Relaxed structures: CrRh8

One point defect at a time was put into CrRh8: Rh vacancy (next to 2 Cr and 10 Rh); Cr-on-Rh antisite (next to 2 Cr and 10 Rh). The perfect cell has 27 atoms. Its lattice was held, and the atoms relaxed.

A neutral Rh vacancy (next to 2 Cr and 10 Rh) in CrRh8 (I4/mmm), 27-atom cell, relaxed in r2SCAN:
{"group": "Fmm2", "cell": {"a": 11.297, "b": 11.343, "c": 11.343}, "sites": [["Cr", "4a", 0, 0, 0.9997], ["Cr", "8d", 0.1717, 0, 0.4958], ["Rh", "4a", 0, 0, 0.338], ["Rh", "8c", 0, 0.1534, 0.5058], ["Rh", "8c", 0, 0.1669, 0.8356], ["Rh", "8c", 0, 0.1677, 0.1639], ["Rh", "8d", 0.1637, 0, 0.8369], ["Rh", "8d", 0.1663, 0, 0.1611], ["Rh", "16e", 0.1651, 0.1624, 0.6648], ["Rh", "16e", 0.1665, 0.1619, 0.9995], ["Rh", "16e", 0.1669, 0.1641, 0.3362]]}

A neutral Rh vacancy (next to 2 Cr and 10 Rh) in CrRh8 (I4/mmm), 27-atom cell, relaxed in PBEsol:
{"group": "Fmm2", "cell": {"a": 11.246, "b": 11.283, "c": 11.283}, "sites": [["Cr", "4a", 0, 0, 0.9996], ["Cr", "8d", 0.1717, 0, 0.496], ["Rh", "4a", 0, 0, 0.3378], ["Rh", "8c", 0, 0.155, 0.5051], ["Rh", "8c", 0, 0.167, 0.8357], ["Rh", "8c", 0, 0.1675, 0.1643], ["Rh", "8d", 0.1639, 0, 0.8368], ["Rh", "8d", 0.1665, 0, 0.1616], ["Rh", "16e", 0.1651, 0.1628, 0.665], ["Rh", "16e", 0.1666, 0.1624, 0.9997], ["Rh", "16e", 0.167, 0.1642, 0.3358]]}

A neutral Cr-on-Rh antisite (next to 2 Cr and 10 Rh) in CrRh8 (I4/mmm), 27-atom cell, spin-polarized, relaxed in r2SCAN:
{"group": "Fmm2", "cell": {"a": 11.297, "b": 11.343, "c": 11.343}, "sites": [["Cr", "4a", 0, 0, 0.0002], ["Cr", "4a", 0, 0, 0.6744], ["Cr", "8d", 0.1705, 0, 0.4967], ["Rh", "4a", 0, 0, 0.3353], ["Rh", "8c", 0, 0.1584, 0.5028], ["Rh", "8c", 0, 0.166, 0.8339], ["Rh", "8c", 0, 0.1675, 0.1649], ["Rh", "8d", 0.1651, 0, 0.835], ["Rh", "8d", 0.166, 0, 0.1632], ["Rh", "16e", 0.1651, 0.1625, 0.6652], ["Rh", "16e", 0.1662, 0.1656, 0.9999], ["Rh", "16e", 0.1667, 0.1654, 0.3342]]}

A neutral Cr-on-Rh antisite (next to 2 Cr and 10 Rh) in CrRh8 (I4/mmm), 27-atom cell, spin-polarized, relaxed in PBEsol:
{"group": "Fmm2", "cell": {"a": 11.246, "b": 11.283, "c": 11.283}, "sites": [["Cr", "4a", 0, 0, 0.0006], ["Cr", "4a", 0, 0, 0.6683], ["Cr", "8d", 0.1672, 0, 0.4998], ["Rh", "4a", 0, 0, 0.3369], ["Rh", "8c", 0, 0.1549, 0.5029], ["Rh", "8c", 0, 0.1635, 0.8331], ["Rh", "8c", 0, 0.1668, 0.1642], ["Rh", "8d", 0.164, 0, 0.8366], ["Rh", "8d", 0.1653, 0, 0.161], ["Rh", "16e", 0.1647, 0.1605, 0.6646], ["Rh", "16e", 0.1664, 0.1632, 0.9997], ["Rh", "16e", 0.1666, 0.1646, 0.3354]]}
